Relaxed surfaces of CaMnP2O8 (C2/m)

Miller indices refer to the conventional cell with roughly a = 7.8 Å, b = 5.2 Å, c = 6.9 Å, beta = 92.3°. A slab's termination, or an adsorbate's site, needn't be the most stable one. Unless it was free, the lattice is the bulk crystal's, which may come from another functional.

A (11-2) slab (8 Ca, 8 Mn, 64 O and 16 P atoms), relaxed in r2SCAN+U with the first 40 atoms held:
96
Lattice="9.3181 0 0 -1.2627 10.9054 0 0 0 26.1262" pbc="T T F"
O 1.816 0.463 11.244
O 6.475 0.463 11.244
O -0.065 8.776 11.293
O 4.594 8.776 11.293
P 0.358 0.968 11.511
P 5.017 0.968 11.511
Ca -0.247 4.29 11.699
Ca 4.412 4.29 11.699
Mn 1.451 9.742 11.699
Mn 6.11 9.742 11.699
P -0.853 7.611 11.887
P 3.806 7.611 11.887
O 2.967 10.708 12.104
O 7.626 10.708 12.104
O 2.348 8.116 12.154
O 7.007 8.116 12.154
O 0.414 2.099 12.593
O 5.073 2.099 12.593
O 1.674 4.891 12.967
O 6.333 4.891 12.967
O -0.347 6.996 13.159
O 4.312 6.996 13.159
O 0.914 9.789 13.533
O 5.573 9.789 13.533
O 3.019 1.179 14.022
O 7.678 1.179 14.022
O 3.638 3.771 13.972
O 8.297 3.771 13.972
P 2.18 4.276 14.239
P 6.839 4.276 14.239
Mn -0.124 2.145 14.427
Mn 4.535 2.145 14.427
Ca 1.574 7.598 14.427
Ca 6.234 7.598 14.427
P 2.231 0.014 14.615
P 6.89 0.014 14.615
O 1.393 3.111 14.833
O 6.052 3.111 14.833
O 0.774 0.519 14.882
O 5.433 0.519 14.882
O 1.508 9.747 7.649
O 6.167 9.747 7.649
O 1.904 3.031 8.236
O 6.563 3.031 8.236
O 2.789 5.385 8.427
O 7.448 5.385 8.427
O 3.287 8.07 8.408
O 7.946 8.07 8.408
P 1.899 8.725 8.672
P 6.558 8.725 8.672
O 1.016 7.505 8.95
O 5.675 7.505 8.95
Ca 2.591 0.983 8.995
Ca 7.25 0.983 8.995
Mn -0.528 6.491 8.983
Mn 4.131 6.491 8.983
P 1.935 4.256 9.121
P 6.595 4.256 9.121
O 0.497 4.876 9.319
O 5.156 4.876 9.319
O 2.029 9.641 9.957
O 6.688 9.641 9.957
O -0.142 1.528 10.199
O 4.517 1.528 10.199
O 2.45 3.912 10.509
O 7.109 3.912 10.509
O 3.729 6.483 10.8
O 8.388 6.483 10.8
O 2.257 5.404 15.326
O 6.916 5.404 15.326
O 3.536 7.975 15.618
O 8.195 7.975 15.618
O 1.469 10.359 15.927
O 6.129 10.36 15.927
O 3.957 2.246 16.169
O 8.616 2.246 16.169
O 0.83 7.011 16.807
O 5.489 7.011 16.808
P -0.608 7.631 17.005
P 4.051 7.631 17.005
Ca 4.658 -0.001 17.131
Ca 9.317 -0.001 17.131
Mn 1.855 5.396 17.143
Mn 6.514 5.396 17.143
O 0.311 4.382 17.176
O 4.97 4.382 17.177
P 4.087 3.162 17.454
P 8.746 3.162 17.454
O 2.699 3.817 17.718
O 7.358 3.817 17.718
O 3.197 6.502 17.699
O 7.856 6.502 17.7
O -0.577 8.856 17.89
O 4.082 8.856 17.89
O -0.181 2.14 18.477
O 4.478 2.14 18.477

A (201) slab (8 Ca, 8 Mn, 64 O and 16 P atoms), relaxed in r2SCAN+U with the first 42 atoms held:
96
Lattice="8.5004 0 0 3.1101 9.8018 0 0 0 28.3317" pbc="T T F"
O 8.641 1.289 11.971
O 9.427 3.767 11.971
O 10.196 6.19 11.971
O 10.983 8.668 11.971
P 4.327 4.021 12.315
P 5.882 8.922 12.315
O 6.297 0.699 12.5
Mn 1.771 2.135 12.502
O 5.746 3.571 12.504
O 7.852 5.6 12.5
Mn 3.327 7.036 12.502
O 7.301 8.472 12.504
P 7.716 0.249 12.689
P 9.271 5.15 12.689
O 2.616 0.503 13.032
O 3.402 2.981 13.032
O 4.171 5.404 13.032
O 4.957 7.882 13.032
O 8.231 0.086 14.117
O 9.786 4.986 14.117
Ca 4.677 1.213 14.166
O 1.123 2.341 14.215
Ca 6.232 6.114 14.166
O 2.678 7.242 14.215
O 6.738 1.923 15.299
O 7.507 4.346 15.299
O 8.293 6.824 15.299
O 9.062 9.247 15.299
P 1.638 2.177 15.643
P 3.193 7.078 15.643
Mn 7.583 0.291 15.83
O 3.057 1.727 15.832
O 5.163 3.756 15.828
Mn 9.138 5.192 15.83
O 4.612 6.628 15.832
O 6.718 8.657 15.828
P 6.582 3.306 16.017
P 8.137 8.207 16.017
O 0.713 1.137 16.36
O 1.482 3.56 16.36
O 2.268 6.038 16.36
O 3.037 8.461 16.36
O 6.167 0.768 7.523
O 7.279 5.523 7.513
Ca 8.29 0.096 8.289
O 2.133 0.698 8.497
O 4.474 7.959 8.524
O 2.816 3.121 8.593
O 3.494 5.642 8.619
P 5.68 1.002 8.923
P 7.103 5.751 9.01
O 8.952 2.307 9.127
Mn 6.077 8.878 9.062
O 5.323 2.511 9.191
Mn 4.273 4.069 9.189
O 10.635 7.737 9.181
P 1.928 2.047 9.289
P 3.473 7.041 9.314
O 4.574 0.014 9.392
O 7.073 7.248 9.394
O 5.875 4.997 9.59
O 8.33 5.102 9.636
O 6.828 0.72 9.905
O 2.411 1.917 10.736
Ca 7.392 3.022 10.774
O 3.953 6.836 10.752
O 3.749 4.156 10.888
Ca 8.943 8.195 10.856
O 5.401 9.065 10.901
O 7.16 3.171 17.444
O 8.618 8.064 17.431
Ca 5.077 8.934 17.476
O 6.956 0.491 17.58
Ca 3.517 4.305 17.557
O 8.498 5.41 17.596
O 4.082 6.607 18.427
O 2.58 2.225 18.696
O 5.034 2.33 18.742
O 3.836 0.079 18.938
O 6.335 7.313 18.94
P 7.436 0.287 19.018
P 8.981 5.281 19.043
Mn 6.636 3.258 19.143
O 5.587 4.816 19.14
O 1.957 5.02 19.204
O 3.385 9.392 19.15
P 3.806 1.576 19.322
Mn 7.943 8.251 19.27
P 5.229 6.325 19.408
O 7.415 1.685 19.713
O 8.093 4.206 19.738
O 8.777 6.629 19.835
O 9.545 9.17 19.808
Ca 2.62 7.232 20.042
O 3.631 1.805 20.818
O 4.742 6.559 20.809

A (11-1) slab (8 Ca, 8 Mn, 64 O and 16 P atoms), relaxed in r2SCAN+U with the first 42 atoms held:
96
Lattice="8.2248 0 0 -1.7838 9.1457 0 0 0 29.9663" pbc="T T F"
O 1.412 0.713 12.432
O 0.52 5.286 12.432
P 2.836 0.188 12.597
P 1.944 4.761 12.597
O 5.223 3.228 12.694
O 4.331 7.801 12.694
O 1.845 3.256 13.019
O 0.953 7.829 13.019
Mn 0.364 2.053 13.14
Mn -0.528 6.626 13.14
O 7.107 0.85 13.262
O 6.215 5.423 13.262
O 3.729 0.878 13.586
O 2.837 5.451 13.586
P 6.117 3.918 13.684
P 5.225 8.491 13.684
O 7.541 3.394 13.848
O 6.649 7.966 13.848
O 1.033 1.636 14.882
O 0.141 6.209 14.882
Ca 3.227 2.738 14.983
Ca 2.335 7.31 14.983
O 5.421 3.839 15.084
O 4.529 8.412 15.084
O 7.138 2.081 16.118
O 6.246 6.654 16.118
P 0.337 1.557 16.283
P -0.555 6.13 16.283
O 3.616 0.024 16.38
O 2.724 4.597 16.38
O 0.238 0.052 16.705
O -0.654 4.625 16.705
Mn 6.09 3.422 16.826
Mn 5.198 7.995 16.826
O 4.608 2.219 16.948
O 3.716 6.792 16.948
O 1.23 2.247 17.272
O 0.338 6.82 17.272
P 4.509 0.714 17.37
P 3.618 5.287 17.37
O 5.933 0.189 17.534
O 5.042 4.762 17.534
O 3.993 8.01 7.347
O 5.327 3.461 7.604
Ca 5.856 8.883 8.165
O 2.985 3.919 8.43
O 1.888 8.556 8.548
P 3.314 7.92 8.688
P 4.353 3.369 8.797
O 7.531 1.732 9.143
O 6.401 6.792 9.053
O 4.228 1.863 9.228
O 3.195 6.462 9.197
O 0.352 3.988 9.415
Mn 1.835 5.146 9.353
Mn 2.827 0.641 9.578
O -0.47 8.709 9.643
O 0.658 6.523 9.814
O 4.145 8.652 9.754
O 1.737 2.054 9.918
P 0.28 2.561 9.942
O 5.139 4.059 9.898
P -0.686 7.164 9.963
O 3.566 0.267 11.2
Ca 5.775 1.462 11.168
O 2.63 4.808 11.221
Ca 4.693 6.036 11.193
O -0.274 2.512 11.404
O -1.227 7.038 11.413
O 6.721 2.969 18.565
O 5.902 7.618 18.574
Ca -0.073 8.727 18.627
O 3.782 0.692 18.723
O 2.919 5.156 18.783
Ca 0.753 3.797 18.958
O 3.785 7.97 19.888
P 6.227 2.849 20.035
P 5.229 7.502 19.983
O 0.429 5.846 20.066
O 1.391 1.42 20.241
O 4.867 3.499 20.215
O 6.043 1.351 20.434
Mn 3.689 4.885 20.437
O 5.144 5.994 20.362
Mn 4.515 0.209 20.529
O 1.267 8.093 20.744
O 2.378 3.59 20.793
O 7.389 3.309 20.875
O 6.106 8.225 20.964
P 1.196 6.601 21.129
P 2.239 2.118 21.337
O 2.642 6.08 21.376
O 3.619 1.477 21.546
Ca 7.902 1.145 21.825
O 0.35 6.402 22.396
O 1.478 2.115 22.636
